Relaxed structures from a DFT study of an adlayer of CO on Si-terminated TaSi2(10-12)

They can include metastable forms and reference structures, such as a clean host or a free molecule. Learned potentials proposed many of the starting structures, and made any amorphous part.

A slab (C18O18Si60Ta27), relaxed in rev-vdW-DF2 with the first 45 atoms held:
123
Lattice="14.3049 0 0 -4.6427 10.6756 0 0 0 25" pbc="T T F"
Si 10.787 1.638 6
Si 6.519 2.264 6.038
Si -0.298 5.197 6
Si 9.74 5.822 6.038
Si 2.923 8.755 6
Si -1.344 9.381 6.038
Si 13.721 0.529 6.488
Si 2.636 4.087 6.488
Si 5.857 7.646 6.488
Ta 8.317 0.564 6.88
Si 4.068 1.101 6.86
Ta 11.538 4.123 6.88
Si 7.289 4.66 6.86
Ta 0.454 7.681 6.88
Si 10.509 8.218 6.86
Ta 0.257 3.004 7.31
Ta 3.478 6.563 7.31
Ta 6.698 10.121 7.31
Ta 1.67 0.107 7.74
Ta 4.891 3.665 7.74
Ta 8.112 7.224 7.74
Si 9.069 3.049 7.759
Si -2.015 6.607 7.759
Si 1.205 10.166 7.759
Si 12.182 1.921 8.132
Si 1.098 5.48 8.132
Si 4.319 9.038 8.132
Si 6.761 2.045 8.581
Si 2.493 2.671 8.62
Si 9.981 5.604 8.581
Si 5.714 6.229 8.62
Si -1.103 9.162 8.581
Si 8.935 9.788 8.62
Si 9.695 0.936 9.069
Si -1.389 4.494 9.069
Si 1.831 8.053 9.069
Si 0.042 1.508 9.442
Si 3.263 5.067 9.442
Si 6.483 8.625 9.442
Ta 4.291 0.971 9.461
Ta 7.512 4.53 9.461
Ta 10.733 8.088 9.461
Ta 10.536 3.411 9.891
Ta -0.548 6.97 9.891
Ta 2.672 10.528 9.891
Si 5.061 3.478 10.337
Ta 0.857 4.072 10.329
Si 8.267 6.988 10.313
Ta 4.088 7.635 10.318
Si -2.822 10.571 10.323
Ta 11.953 0.517 10.367
Si 8.196 2.306 10.702
Si 11.392 5.864 10.684
Si 0.3 9.429 10.704
Si 5.946 5.97 11.144
Si 1.704 6.633 11.114
Si 9.125 9.464 11.104
Si 2.678 2.416 11.162
Si 12.767 3.053 11.219
Si 4.929 10.192 11.184
Si 5.685 1.343 11.601
Si 8.929 4.872 11.635
Si -2.146 8.442 11.65
Si -0.706 5.442 12.084
Ta 6.706 8.453 12.107
Si 2.525 8.988 12.092
Ta 0.279 1.405 12.168
Ta 3.525 5.017 12.187
Si 10.446 1.792 12.312
Ta 3.288 0.222 12.505
Ta 9.755 7.287 12.494
Ta 6.531 3.76 12.577
Ta 7.842 0.865 12.848
Si 1.158 3.962 12.941
Ta 11.145 4.441 12.869
Si 4.367 7.444 12.916
Ta 0.106 7.98 12.883
Si 12.476 0.126 12.954
Si 7.349 6.161 13.136
Si 4.114 2.66 13.181
Si -3.775 9.738 13.171
Si 0.98 10.389 13.431
Si 8.866 3.202 13.599
Si -2.204 6.797 13.572
Si 1.846 6.336 13.667
Si 5.077 9.998 13.667
Si 12.865 2.727 13.855
C 11.02 0.627 14.025
C 4.354 5.411 14.069
C 0.853 1.611 14.157
C 7.106 8.52 14.152
C -0.186 4.048 14.43
C 9.379 6.856 14.499
C 3.232 0.049 14.584
C 6.357 3.484 14.64
C 4.277 8.549 14.648
C 7.794 0.62 14.932
C 3.58 2.85 14.946
C 11.244 4.59 14.938
C 0.392 8.377 14.908
C 10.132 9.58 14.977
O 4.611 5.554 15.214
O 11.038 1.183 15.29
O 0.993 1.638 15.322
O 7.198 8.586 15.318
O -0.089 4.73 15.431
C -2.134 7.203 15.385
C 12.229 1.941 15.522
C 8.956 3.133 15.477
C 1.94 6.016 15.571
O 9.225 6.65 15.639
O 3.9 8.267 15.739
O -1.428 10.643 15.746
O 6.263 3.365 15.793
O 0.562 8.573 16.044
O 7.734 0.444 16.079
O 3.302 2.951 16.054
O 11.302 4.664 16.097
O 9.898 9.405 16.089
O -2.018 7.49 16.49
O 12.59 2.128 16.643
O 9.026 3.126 16.616
O 2.044 6.079 16.705

A slab (C20O20Si60Ta27), relaxed in rev-vdW-DF2 with the first 45 atoms held:
127
Lattice="14.3049 0 0 -4.6427 10.6756 0 0 0 25" pbc="T T F"
Si 10.787 1.638 6
Si 6.519 2.264 6.038
Si -0.298 5.197 6
Si 9.74 5.822 6.038
Si 2.923 8.755 6
Si -1.344 9.381 6.038
Si 13.721 0.529 6.488
Si 2.636 4.087 6.488
Si 5.857 7.646 6.488
Ta 8.317 0.564 6.88
Si 4.068 1.101 6.86
Ta 11.538 4.123 6.88
Si 7.289 4.66 6.86
Ta 0.454 7.681 6.88
Si 10.509 8.218 6.86
Ta 0.257 3.004 7.31
Ta 3.478 6.563 7.31
Ta 6.698 10.121 7.31
Ta 1.67 0.107 7.74
Ta 4.891 3.665 7.74
Ta 8.112 7.224 7.74
Si 9.069 3.049 7.759
Si -2.015 6.607 7.759
Si 1.205 10.166 7.759
Si 12.182 1.921 8.132
Si 1.098 5.48 8.132
Si 4.319 9.038 8.132
Si 6.761 2.045 8.581
Si 2.493 2.671 8.62
Si 9.981 5.604 8.581
Si 5.714 6.229 8.62
Si -1.103 9.162 8.581
Si 8.935 9.788 8.62
Si 9.695 0.936 9.069
Si -1.389 4.494 9.069
Si 1.831 8.053 9.069
Si 0.042 1.508 9.442
Si 3.263 5.067 9.442
Si 6.483 8.625 9.442
Ta 4.291 0.971 9.461
Ta 7.512 4.53 9.461
Ta 10.733 8.088 9.461
Ta 10.536 3.411 9.891
Ta -0.548 6.97 9.891
Ta 2.672 10.528 9.891
Si 5.056 3.456 10.341
Ta 0.864 4.062 10.325
Si 8.276 7.011 10.331
Ta 4.093 7.627 10.3
Si -2.838 10.576 10.306
Ta 11.949 0.514 10.386
Si 8.183 2.308 10.698
Si 11.41 5.853 10.696
Si 0.28 9.426 10.69
Si 5.943 5.97 11.148
Si 1.71 6.603 11.089
Si 2.766 2.457 11.212
Si 12.774 3.076 11.175
Si 9.143 9.515 11.168
Si 4.932 10.164 11.164
Si 5.713 1.31 11.613
Si 8.954 4.871 11.637
Si -2.152 8.423 11.62
Ta 0.293 1.462 12.108
Si 10.366 1.876 12.082
Si -0.678 5.463 12.089
Si 2.48 9.019 12.056
Ta 3.561 4.977 12.177
Ta 6.665 8.43 12.195
Ta 3.225 0.154 12.432
Ta 9.79 7.302 12.517
Ta 6.515 3.75 12.566
Ta 7.915 0.817 12.855
Si 1.244 3.971 12.908
Ta 11.159 4.404 12.885
Si 4.224 7.474 12.861
Ta 0.103 8.02 12.881
Si 12.313 0.241 13.049
Si 7.474 6.148 13.191
Si -3.826 9.762 13.155
Si 4.238 2.417 13.406
Si 0.948 10.439 13.538
Si 8.876 3.177 13.594
Si 2.042 6.564 13.638
Si -2.175 6.747 13.568
Si 4.95 9.802 13.732
Si 12.949 2.779 13.795
C 1.052 1.679 14.039
C 4.57 5.416 13.957
C 7.026 8.444 14.231
C 10.874 0.417 14.43
C -0.045 4.138 14.373
C -1.859 10.234 14.399
C 9.113 10.264 14.422
C 6.315 3.526 14.621
C 9.79 7.526 14.584
C 3.319 3.268 14.801
C 7.72 0.698 14.923
C 4.957 1.04 14.877
C 11.085 4.624 14.947
C 0.411 8.48 14.891
C 7.66 5.891 15.032
O 4.826 5.777 15.069
O 1.218 1.736 15.204
C 8.961 3.01 15.443
O 0.068 4.826 15.368
C -1.848 6.95 15.405
O 7.122 8.468 15.4
C 4.474 8.963 15.396
O 10.909 1.006 15.493
C 2.277 6.365 15.532
O -2.066 9.955 15.516
O 9.041 10.49 15.593
C 12.792 2.276 15.709
O 9.8 7.66 15.744
O 6.219 3.451 15.779
O 3.093 3.655 15.864
O 4.741 1.03 16.042
O 0.595 8.687 16.028
O 7.611 0.573 16.078
O 11.058 4.728 16.109
O 7.733 5.714 16.162
O -1.611 7.115 16.51
O 4.246 8.654 16.473
O 8.949 3.021 16.587
O 2.271 6.458 16.669
O 12.893 2.519 16.819

A slab (C20O20Si60Ta27), relaxed in rev-vdW-DF2 with the first 45 atoms held:
127
Lattice="14.3049 0 0 -4.6427 10.6756 0 0 0 25" pbc="T T F"
Si 10.787 1.638 6
Si 6.519 2.264 6.038
Si -0.298 5.197 6
Si 9.74 5.822 6.038
Si 2.923 8.755 6
Si -1.344 9.381 6.038
Si 13.721 0.529 6.488
Si 2.636 4.087 6.488
Si 5.857 7.646 6.488
Ta 8.317 0.564 6.88
Si 4.068 1.101 6.86
Ta 11.538 4.123 6.88
Si 7.289 4.66 6.86
Ta 0.454 7.681 6.88
Si 10.509 8.218 6.86
Ta 0.257 3.004 7.31
Ta 3.478 6.563 7.31
Ta 6.698 10.121 7.31
Ta 1.67 0.107 7.74
Ta 4.891 3.665 7.74
Ta 8.112 7.224 7.74
Si 9.069 3.049 7.759
Si -2.015 6.607 7.759
Si 1.205 10.166 7.759
Si 12.182 1.921 8.132
Si 1.098 5.48 8.132
Si 4.319 9.038 8.132
Si 6.761 2.045 8.581
Si 2.493 2.671 8.62
Si 9.981 5.604 8.581
Si 5.714 6.229 8.62
Si -1.103 9.162 8.581
Si 8.935 9.788 8.62
Si 9.695 0.936 9.069
Si -1.389 4.494 9.069
Si 1.831 8.053 9.069
Si 0.042 1.508 9.442
Si 3.263 5.067 9.442
Si 6.483 8.625 9.442
Ta 4.291 0.971 9.461
Ta 7.512 4.53 9.461
Ta 10.733 8.088 9.461
Ta 10.536 3.411 9.891
Ta -0.548 6.97 9.891
Ta 2.672 10.528 9.891
Ta 11.953 0.516 10.329
Si 5.035 3.45 10.326
Si 8.277 7.008 10.323
Ta 4.084 7.62 10.31
Si -2.807 10.567 10.324
Ta 0.858 4.06 10.371
Si 8.161 2.307 10.694
Si 11.408 5.87 10.677
Si 0.321 9.418 10.694
Si 5.921 5.952 11.115
Si 1.694 6.635 11.125
Si 9.134 9.497 11.145
Si 2.702 2.405 11.183
Si 12.787 3.052 11.187
Si 4.909 10.191 11.17
Si 5.714 1.332 11.642
Si 8.909 4.875 11.622
Si -2.132 8.435 11.637
Si 10.363 1.881 12.075
Ta 3.489 5.029 12.124
Si -0.678 5.438 12.086
Si 2.529 8.982 12.083
Ta 0.241 1.326 12.154
Ta 6.719 8.535 12.183
Ta 3.323 0.195 12.502
Ta 6.495 3.755 12.514
Ta 9.757 7.269 12.53
Ta 11.117 4.427 12.833
Si 12.206 0.266 12.906
Ta 7.963 0.879 12.892
Si 4.43 7.399 12.88
Ta 0.097 7.965 12.89
Si 1.25 3.767 13.082
Si 4.072 2.665 13.176
Si 7.312 6.197 13.175
Si -3.66 9.706 13.162
Si 8.835 3.259 13.569
Si 1.698 6.182 13.648
Si -2.19 6.755 13.577
Si 1.019 10.33 13.557
Si 12.859 2.797 13.717
Si 5.053 9.877 13.84
C 4.149 5.365 14.071
C 7.555 8.826 14.054
C 0.462 1.312 14.211
C 3.861 8.469 14.419
C 2.721 3.065 14.493
C 6.049 3.344 14.509
C -0.163 3.968 14.476
C 9.564 6.865 14.547
C 3.164 0.296 14.57
C 11.957 1.344 14.55
C 8.189 1.052 14.942
C 11.261 4.221 14.892
C 6.912 6.231 14.993
C 0.096 8.169 14.956
C -3.691 9.38 14.991
O 4.286 5.47 15.239
O 7.821 8.979 15.201
O 0.505 1.333 15.383
C 8.653 3.717 15.37
C -2.136 6.715 15.441
O 3.129 8.271 15.362
C 1.121 10.638 15.397
O -0.13 4.627 15.502
O 5.861 3.141 15.646
C 1.728 5.865 15.631
O 3.095 0.358 15.732
O 11.516 1.137 15.66
O 2.632 3.251 15.662
O 9.496 6.676 15.7
C 5.631 9.964 15.762
O 11.353 4.038 16.041
O 8.308 1.096 16.107
O 6.672 6.198 16.113
O 0.089 8.251 16.118
O -3.762 9.175 16.119
O 5.86 0.175 16.514
O 8.554 3.995 16.475
O -2.094 6.733 16.584
O 1.844 6.077 16.744
O 5.513 9.643 16.85

A slab (C20O20Si60Ta27), relaxed in rev-vdW-DF2 with the first 45 atoms held:
127
Lattice="14.3049 0 0 -4.6427 10.6756 0 0 0 25" pbc="T T F"
Si 10.787 1.638 6
Si 6.519 2.264 6.038
Si -0.298 5.197 6
Si 9.74 5.822 6.038
Si 2.923 8.755 6
Si -1.344 9.381 6.038
Si 13.721 0.529 6.488
Si 2.636 4.087 6.488
Si 5.857 7.646 6.488
Ta 8.317 0.564 6.88
Si 4.068 1.101 6.86
Ta 11.538 4.123 6.88
Si 7.289 4.66 6.86
Ta 0.454 7.681 6.88
Si 10.509 8.218 6.86
Ta 0.257 3.004 7.31
Ta 3.478 6.563 7.31
Ta 6.698 10.121 7.31
Ta 1.67 0.107 7.74
Ta 4.891 3.665 7.74
Ta 8.112 7.224 7.74
Si 9.069 3.049 7.759
Si -2.015 6.607 7.759
Si 1.205 10.166 7.759
Si 12.182 1.921 8.132
Si 1.098 5.48 8.132
Si 4.319 9.038 8.132
Si 6.761 2.045 8.581
Si 2.493 2.671 8.62
Si 9.981 5.604 8.581
Si 5.714 6.229 8.62
Si -1.103 9.162 8.581
Si 8.935 9.788 8.62
Si 9.695 0.936 9.069
Si -1.389 4.494 9.069
Si 1.831 8.053 9.069
Si 0.042 1.508 9.442
Si 3.263 5.067 9.442
Si 6.483 8.625 9.442
Ta 4.291 0.971 9.461
Ta 7.512 4.53 9.461
Ta 10.733 8.088 9.461
Ta 10.536 3.411 9.891
Ta -0.548 6.97 9.891
Ta 2.672 10.528 9.891
Si 5.054 3.448 10.322
Ta 0.858 4.069 10.322
Si 8.278 7.011 10.323
Ta 4.091 7.626 10.313
Si -2.82 10.576 10.326
Ta 11.952 0.516 10.393
Si 8.185 2.31 10.687
Si 11.399 5.861 10.684
Si 0.302 9.421 10.697
Si 2.69 2.415 11.137
Si 1.703 6.62 11.111
Si 12.768 3.073 11.176
Si 5.93 5.954 11.152
Si 9.151 9.518 11.181
Si 4.925 10.169 11.19
Si 5.69 1.314 11.624
Si 8.944 4.878 11.63
Si -2.146 8.451 11.636
Ta 0.279 1.456 12.11
Si 10.374 1.88 12.075
Si -0.718 5.453 12.076
Ta 6.692 8.444 12.144
Si 2.506 8.99 12.077
Ta 3.526 4.991 12.184
Ta 3.267 0.206 12.513
Ta 6.533 3.717 12.53
Ta 9.776 7.31 12.504
Ta 7.89 0.846 12.839
Si 1.131 3.985 12.922
Ta 11.138 4.421 12.872
Si 4.33 7.404 12.895
Ta 0.109 7.977 12.892
Si 12.369 0.217 13.063
Si 4.117 2.641 13.178
Si 7.435 6.155 13.17
Si -3.783 9.773 13.174
Si 8.882 3.186 13.585
Si -2.203 6.773 13.571
Si 0.96 10.366 13.572
Si 1.847 6.321 13.661
Si 5.019 9.91 13.721
Si 12.838 2.703 13.785
C 0.991 1.755 14.052
C 4.377 5.347 14.054
C 6.923 8.452 14.196
C -0.272 4.11 14.342
C 10.958 0.438 14.413
C 9.168 10.211 14.472
C -1.808 10.425 14.5
C 6.352 3.345 14.556
C 9.646 7.462 14.574
C 4.111 8.461 14.59
C 8.015 0.605 14.896
C 11.05 4.642 14.932
C 0.382 8.125 14.942
C 3.71 2.712 14.985
C 7.459 5.848 15.008
O 1.116 1.862 15.219
O 4.664 5.497 15.192
O -0.231 4.8 15.346
C 5.403 0.161 15.374
C 8.951 3.046 15.446
C -2.042 7.022 15.416
O 6.974 8.468 15.369
O 10.961 1.031 15.496
C 1.949 5.827 15.519
O 3.606 8.184 15.637
O -1.989 10.198 15.634
O 9.073 10.427 15.638
C 12.592 2.207 15.685
O 6.285 3.166 15.711
O 9.597 7.549 15.735
O 8.093 0.394 16.042
O 3.464 2.712 16.105
O 11.015 4.747 16.093
O 7.451 5.624 16.133
O 0.549 8.159 16.099
O 5.3 0.467 16.472
O -1.919 7.236 16.532
O 8.969 3.035 16.59
O 2.166 5.612 16.618
O 12.77 2.462 16.788

A slab (C20O20Si60Ta27), relaxed in rev-vdW-DF2 with the first 45 atoms held:
127
Lattice="14.3049 0 0 -4.6427 10.6756 0 0 0 25" pbc="T T F"
Si 10.787 1.638 6
Si 6.519 2.264 6.038
Si -0.298 5.197 6
Si 9.74 5.822 6.038
Si 2.923 8.755 6
Si -1.344 9.381 6.038
Si 13.721 0.529 6.488
Si 2.636 4.087 6.488
Si 5.857 7.646 6.488
Ta 8.317 0.564 6.88
Si 4.068 1.101 6.86
Ta 11.538 4.123 6.88
Si 7.289 4.66 6.86
Ta 0.454 7.681 6.88
Si 10.509 8.218 6.86
Ta 0.257 3.004 7.31
Ta 3.478 6.563 7.31
Ta 6.698 10.121 7.31
Ta 1.67 0.107 7.74
Ta 4.891 3.665 7.74
Ta 8.112 7.224 7.74
Si 9.069 3.049 7.759
Si -2.015 6.607 7.759
Si 1.205 10.166 7.759
Si 12.182 1.921 8.132
Si 1.098 5.48 8.132
Si 4.319 9.038 8.132
Si 6.761 2.045 8.581
Si 2.493 2.671 8.62
Si 9.981 5.604 8.581
Si 5.714 6.229 8.62
Si -1.103 9.162 8.581
Si 8.935 9.788 8.62
Si 9.695 0.936 9.069
Si -1.389 4.494 9.069
Si 1.831 8.053 9.069
Si 0.042 1.508 9.442
Si 3.263 5.067 9.442
Si 6.483 8.625 9.442
Ta 4.291 0.971 9.461
Ta 7.512 4.53 9.461
Ta 10.733 8.088 9.461
Ta 10.536 3.411 9.891
Ta -0.548 6.97 9.891
Ta 2.672 10.528 9.891
Si 5.052 3.453 10.32
Ta 0.858 4.074 10.326
Si 8.27 6.995 10.317
Ta 4.09 7.635 10.323
Si -2.817 10.571 10.324
Ta 11.956 0.528 10.366
Si 8.191 2.305 10.682
Si 11.396 5.864 10.678
Si 0.312 9.421 10.698
Si 2.667 2.399 11.147
Si 5.928 5.962 11.14
Si 1.699 6.635 11.115
Si 9.123 9.464 11.094
Si 12.761 3.058 11.212
Si 4.934 10.205 11.187
Si 5.677 1.316 11.624
Si 8.944 4.869 11.63
Si -2.134 8.441 11.635
Si -0.708 5.44 12.08
Ta 6.712 8.446 12.097
Si 2.529 9.006 12.102
Ta 0.277 1.424 12.156
Ta 3.511 5.006 12.162
Si 10.465 1.793 12.327
Ta 3.279 0.206 12.513
Ta 6.523 3.734 12.518
Ta 9.756 7.304 12.51
Ta 7.856 0.881 12.838
Si 12.477 0.124 12.941
Si 1.157 3.966 12.935
Ta 11.15 4.454 12.864
Si 4.357 7.427 12.929
Ta 0.109 7.989 12.897
Si 4.103 2.663 13.149
Si 7.361 6.181 13.176
Si -3.787 9.764 13.154
Si 8.87 3.224 13.562
Si -2.197 6.799 13.563
Si 0.973 10.373 13.583
Si 1.865 6.355 13.657
Si 5.1 10.007 13.664
Si 12.875 2.746 13.846
C 11.024 0.675 13.989
C 0.858 1.69 14.135
C 4.296 5.303 14.058
C 7.152 8.657 14.107
C -0.207 4.101 14.406
C 6.322 3.338 14.537
C -1.629 10.572 14.539
C 9.568 7.09 14.558
C 4.301 8.536 14.641
C 8.136 0.704 14.893
C 3.641 2.676 14.944
C 11.247 4.611 14.931
C 0.347 8.152 14.948
C 9.967 9.777 14.937
C 7.13 5.987 15.026
O 4.48 5.395 15.223
O 11.051 1.222 15.27
O 0.99 1.749 15.302
O 7.235 8.728 15.28
C 5.553 0.154 15.404
C 8.911 3.306 15.432
O -0.136 4.814 15.388
C -2.133 7.188 15.387
C 12.232 1.967 15.507
C 1.957 5.932 15.559
O 6.24 3.168 15.693
O 9.506 6.984 15.721
O 3.928 8.261 15.738
O -1.737 10.405 15.692
O 8.276 0.559 16.044
O 9.671 9.721 16.043
O 3.386 2.635 16.062
O 11.315 4.688 16.09
O 7 5.775 16.143
O 0.495 8.209 16.107
O 5.576 0.49 16.497
O -2.05 7.462 16.495
O 12.595 2.158 16.629
O 8.984 3.384 16.57
O 2.095 5.881 16.689

A slab (C21O21Si60Ta27), relaxed in rev-vdW-DF2 with the first 45 atoms held:
129
Lattice="14.3049 0 0 -4.6427 10.6756 0 0 0 25" pbc="T T F"
Si 10.787 1.638 6
Si 6.519 2.264 6.038
Si -0.298 5.197 6
Si 9.74 5.822 6.038
Si 2.923 8.755 6
Si -1.344 9.381 6.038
Si 13.721 0.529 6.488
Si 2.636 4.087 6.488
Si 5.857 7.646 6.488
Ta 8.317 0.564 6.88
Si 4.068 1.101 6.86
Ta 11.538 4.123 6.88
Si 7.289 4.66 6.86
Ta 0.454 7.681 6.88
Si 10.509 8.218 6.86
Ta 0.257 3.004 7.31
Ta 3.478 6.563 7.31
Ta 6.698 10.121 7.31
Ta 1.67 0.107 7.74
Ta 4.891 3.665 7.74
Ta 8.112 7.224 7.74
Si 9.069 3.049 7.759
Si -2.015 6.607 7.759
Si 1.205 10.166 7.759
Si 12.182 1.921 8.132
Si 1.098 5.48 8.132
Si 4.319 9.038 8.132
Si 6.761 2.045 8.581
Si 2.493 2.671 8.62
Si 9.981 5.604 8.581
Si 5.714 6.229 8.62
Si -1.103 9.162 8.581
Si 8.935 9.788 8.62
Si 9.695 0.936 9.069
Si -1.389 4.494 9.069
Si 1.831 8.053 9.069
Si 0.042 1.508 9.442
Si 3.263 5.067 9.442
Si 6.483 8.625 9.442
Ta 4.291 0.971 9.461
Ta 7.512 4.53 9.461
Ta 10.733 8.088 9.461
Ta 10.536 3.411 9.891
Ta -0.548 6.97 9.891
Ta 2.672 10.528 9.891
Si 5.053 3.455 10.323
Si 8.27 7.018 10.325
Ta 4.08 7.641 10.311
Si -2.828 10.561 10.31
Ta 11.953 0.509 10.367
Ta 0.863 4.075 10.352
Si 8.178 2.31 10.687
Si 11.422 5.87 10.654
Si 0.308 9.432 10.675
Si 2.689 2.347 11.06
Si 9.169 9.506 11.147
Si 12.782 3.098 11.215
Si 5.901 5.948 11.156
Si 1.673 6.637 11.168
Si 4.941 10.214 11.224
Si 5.695 1.317 11.618
Si 8.909 4.875 11.594
Si -2.128 8.444 11.608
Ta 0.291 1.395 12.069
Si 2.492 9.009 12.069
Ta 3.522 5.01 12.168
Ta 6.66 8.44 12.177
Si 10.404 1.819 12.254
Si -0.676 5.352 12.269
Ta 3.283 0.179 12.481
Ta 6.531 3.712 12.512
Ta 9.785 7.284 12.483
Ta 11.078 4.538 12.845
Ta 7.882 0.859 12.851
Si 1.412 3.607 12.922
Si 4.328 7.431 12.858
Ta 0.091 8.078 12.899
Si 7.8 10.671 13.024
Si 4.039 2.646 13.157
Si 7.437 6.15 13.151
Si -3.77 9.747 13.166
Si 8.867 3.21 13.589
Si -2.18 6.821 13.577
Si 0.969 10.41 13.579
Si 12.791 2.745 13.696
Si 1.665 6.193 13.74
C 11.52 1.376 13.889
C 0.381 4.798 13.915
Si 5.016 9.966 13.924
C 4.326 5.392 14.04
C 0.838 1.646 14.058
C 6.825 8.349 14.235
C -1.878 10.311 14.439
C 6.26 3.33 14.527
C 3.958 8.478 14.503
C 9.16 10.095 14.46
C 9.638 7.404 14.56
C 7.772 0.649 14.899
C 3.501 2.852 14.92
C 10.911 4.697 14.902
C 7.442 5.787 14.983
C 0.35 8.208 14.951
O 10.987 1.375 15.184
O 1.006 1.713 15.225
O -0.197 4.677 15.186
O 4.646 5.574 15.168
C 5.186 0.269 15.342
C -0.947 3.477 15.393
C -2.058 6.979 15.447
O 6.903 8.295 15.403
C 10.405 0.136 15.525
C 8.889 2.995 15.464
O 3.352 8.19 15.507
O -2.108 10.03 15.555
O 8.976 10.272 15.62
O 6.141 3.147 15.676
C 2.106 6.085 15.654
O 9.58 7.475 15.719
O 7.657 0.459 16.047
O 3.197 2.962 16.022
O 10.772 4.81 16.054
O 7.447 5.527 16.1
O 0.459 8.268 16.115
O 4.882 0.565 16.402
O -1.257 3.175 16.504
O 8.849 2.913 16.601
O -1.881 7.092 16.568
O 5.629 10.506 16.669
O 2.153 5.872 16.767

A slab (C21O21Si60Ta27), relaxed in rev-vdW-DF2 with the first 45 atoms held:
129
Lattice="14.3049 0 0 -4.6427 10.6756 0 0 0 25" pbc="T T F"
Si 10.787 1.638 6
Si 6.519 2.264 6.038
Si -0.298 5.197 6
Si 9.74 5.822 6.038
Si 2.923 8.755 6
Si -1.344 9.381 6.038
Si 13.721 0.529 6.488
Si 2.636 4.087 6.488
Si 5.857 7.646 6.488
Ta 8.317 0.564 6.88
Si 4.068 1.101 6.86
Ta 11.538 4.123 6.88
Si 7.289 4.66 6.86
Ta 0.454 7.681 6.88
Si 10.509 8.218 6.86
Ta 0.257 3.004 7.31
Ta 3.478 6.563 7.31
Ta 6.698 10.121 7.31
Ta 1.67 0.107 7.74
Ta 4.891 3.665 7.74
Ta 8.112 7.224 7.74
Si 9.069 3.049 7.759
Si -2.015 6.607 7.759
Si 1.205 10.166 7.759
Si 12.182 1.921 8.132
Si 1.098 5.48 8.132
Si 4.319 9.038 8.132
Si 6.761 2.045 8.581
Si 2.493 2.671 8.62
Si 9.981 5.604 8.581
Si 5.714 6.229 8.62
Si -1.103 9.162 8.581
Si 8.935 9.788 8.62
Si 9.695 0.936 9.069
Si -1.389 4.494 9.069
Si 1.831 8.053 9.069
Si 0.042 1.508 9.442
Si 3.263 5.067 9.442
Si 6.483 8.625 9.442
Ta 4.291 0.971 9.461
Ta 7.512 4.53 9.461
Ta 10.733 8.088 9.461
Ta 10.536 3.411 9.891
Ta -0.548 6.97 9.891
Ta 2.672 10.528 9.891
Ta 11.944 0.523 10.311
Si 5.036 3.444 10.31
Si 8.273 7.013 10.323
Si -2.814 10.577 10.325
Ta 0.869 4.067 10.367
Ta 4.084 7.633 10.352
Si 8.171 2.315 10.675
Si 11.399 5.868 10.687
Si 0.338 9.428 10.654
Si 2.728 2.389 11.147
Si 5.91 5.906 11.061
Si 12.804 3.097 11.224
Si 1.698 6.657 11.215
Si 9.122 9.506 11.156
Si 4.894 10.195 11.168
Si 5.735 1.327 11.608
Si 8.917 4.875 11.617
Si -2.175 8.433 11.594
Si 10.355 1.892 12.069
Ta 3.512 4.954 12.069
Ta 0.218 1.323 12.177
Ta 6.743 8.568 12.168
Si -0.681 5.377 12.254
Si 2.545 8.91 12.269
Ta 3.343 0.167 12.482
Ta 6.504 3.737 12.481
Ta 9.752 7.27 12.512
Ta -0.006 8.097 12.845
Si 12.191 0.314 12.858
Ta 7.955 0.96 12.899
Ta 11.103 4.418 12.851
Si 4.634 7.165 12.923
Si 1.358 3.555 13.024
Si 4.092 2.63 13.166
Si 7.261 6.203 13.157
Si -3.647 9.708 13.151
Si 8.833 3.292 13.579
Si -2.217 6.768 13.59
Si 1.041 10.38 13.577
Si 1.707 6.305 13.696
Si 4.887 9.751 13.739
Si 12.88 2.849 13.924
C 0.435 4.936 13.889
C 3.602 8.357 13.915
C 7.547 8.95 14.04
C 4.057 5.203 14.059
C 0.381 1.229 14.235
C 5.985 3.196 14.44
C 11.823 1.36 14.505
C 2.715 2.978 14.459
C 9.48 6.887 14.527
C 3.194 0.286 14.56
C 10.993 4.207 14.899
C 6.716 6.413 14.917
C -0.174 8.256 14.902
C 8.212 1.09 14.952
C -3.642 9.343 14.983
O -0.098 4.934 15.184
O 4.223 5.27 15.226
O 3.023 8.236 15.186
O 7.867 9.132 15.168
C 8.406 3.828 15.341
O 0.457 1.174 15.403
C 2.274 7.036 15.393
C 1.16 10.541 15.447
O 11.217 1.072 15.509
C -0.679 3.694 15.525
C -2.194 6.553 15.464
O 5.755 2.917 15.556
O 2.531 3.152 15.62
O 3.133 0.358 15.719
O 9.36 6.703 15.675
C 5.328 9.645 15.653
O 10.878 4.017 16.048
O 6.413 6.527 16.019
O 8.321 1.149 16.115
O -0.313 8.37 16.054
O -3.64 9.082 16.099
O 8.104 4.125 16.401
O 1.963 6.735 16.504
O -2.235 6.471 16.601
O 1.333 10.658 16.568
O -0.811 3.389 16.669
O 5.37 9.433 16.766
